Relaxed surfaces of MnAlGe (P4/nmm)

Miller indices refer to the conventional cell with roughly a = 3.9 Å, c = 5.9 Å. A slab's termination, or an adsorbate's site, needn't be the most stable one. Unless it was free, the lattice is the bulk crystal's, which may come from another functional.

A (114) slab (16 Al, 16 Ge and 16 Mn atoms, net moment 50.2 μB), relaxed in r2SCAN:
48
Lattice="5.457 0 0 0 12.4456 0 0 0 25.2919" pbc="T T F"
Al 0 10.789 7.125
Ge 2.729 10.829 7.108
Mn 1.363 0.413 7.948
Mn 4.094 0.413 7.948
Ge 0 8.425 8.35
Al 2.729 8.466 8.361
Ge 2.729 2.473 8.683
Al 0 2.504 8.914
Mn 1.361 10.483 9.439
Mn 4.096 10.483 9.439
Ge 2.729 6.056 9.645
Al 0 6.036 9.667
Ge 0 0.069 10.176
Al 2.729 0.223 10.258
Mn 1.367 8.069 10.677
Mn 4.09 8.069 10.677
Al 2.729 3.669 10.937
Ge 0 3.765 11.105
Ge 2.729 10.1 11.539
Al 0 10.14 11.651
Mn 1.375 5.715 11.994
Mn 4.082 5.715 11.994
Al 0 1.346 12.341
Ge 2.729 1.407 12.458
Ge 0 7.699 12.834
Al 2.729 7.76 12.951
Mn 1.353 3.391 13.298
Mn 4.104 3.391 13.298
Al 2.729 11.412 13.641
Ge 0 11.452 13.753
Ge 2.729 5.341 14.187
Al 0 5.437 14.355
Mn 1.361 1.037 14.615
Mn 4.096 1.037 14.615
Al 0 8.883 15.034
Ge 2.729 9.037 15.116
Ge 0 3.05 15.647
Al 2.729 3.07 15.625
Mn 1.367 11.069 15.853
Mn 4.09 11.069 15.853
Al 2.729 6.602 16.378
Ge 0 6.633 16.609
Al 0 0.64 16.931
Ge 2.729 0.681 16.942
Mn 1.366 8.693 17.344
Mn 4.091 8.693 17.344
Ge 0 10.723 18.184
Al 2.729 10.763 18.166

A (311) slab (18 Al, 18 Ge and 18 Mn atoms, net moment 52.5 μB), relaxed in r2SCAN:
54
Lattice="7.1181 0 0 -0.8427 10.4649 0 0 0 25.5621" pbc="T T F"
Ge 5.986 8.542 7.012
Mn 3.579 7.644 7.339
Al 0.826 7.105 7.717
Ge 3.951 5.343 8.193
Al 0.896 0.035 8.386
Mn 1.603 4.771 8.623
Mn 4.663 9.99 8.557
Ge 2.23 9.34 8.68
Al 6.143 4.193 8.77
Ge 1.89 2.406 9.342
Al 5.187 7.51 9.446
Mn 6.629 1.783 9.774
Al 4.067 1.224 9.898
Mn 2.596 7.002 9.857
Ge 0.147 6.284 10.107
Al 3.119 4.549 10.708
Ge 6.072 9.857 10.745
Mn 0.551 3.968 11.04
Mn 3.641 9.186 10.989
Ge 5.202 3.288 11.228
Al 1.098 8.628 11.16
Al 1.004 1.557 11.907
Ge 4.027 6.82 11.932
Mn 5.538 0.944 12.207
Mn 1.583 6.175 12.219
Ge 3.083 0.304 12.404
Al 6.128 5.567 12.439
Al 5.173 8.998 13.123
Ge 1.944 3.796 13.158
Mn 2.6 8.39 13.343
Mn 6.606 3.156 13.355
Ge 0.156 7.745 13.63
Al 4.022 2.543 13.655
Ge 6.942 0.812 14.334
Al 3.085 5.937 14.402
Mn 4.475 0.132 14.522
Mn 0.543 5.378 14.573
Ge 5.23 4.708 14.817
Al 1.064 10.016 14.854
Ge 4.037 8.281 15.455
Al 0.959 2.876 15.664
Mn 1.588 7.563 15.705
Mn 5.515 2.317 15.788
Al 6.114 7.055 16.116
Ge 3.136 1.694 16.221
Al 5.158 10.372 16.792
Ge 1.954 5.225 16.882
Mn 2.581 9.793 16.939
Mn 6.638 4.575 17.005
Al 4.13 4.065 17.176
Ge 0.232 9.222 17.369
Al 3.358 7.46 17.845
Mn 0.605 6.921 18.223
Ge 5.316 6.023 18.55
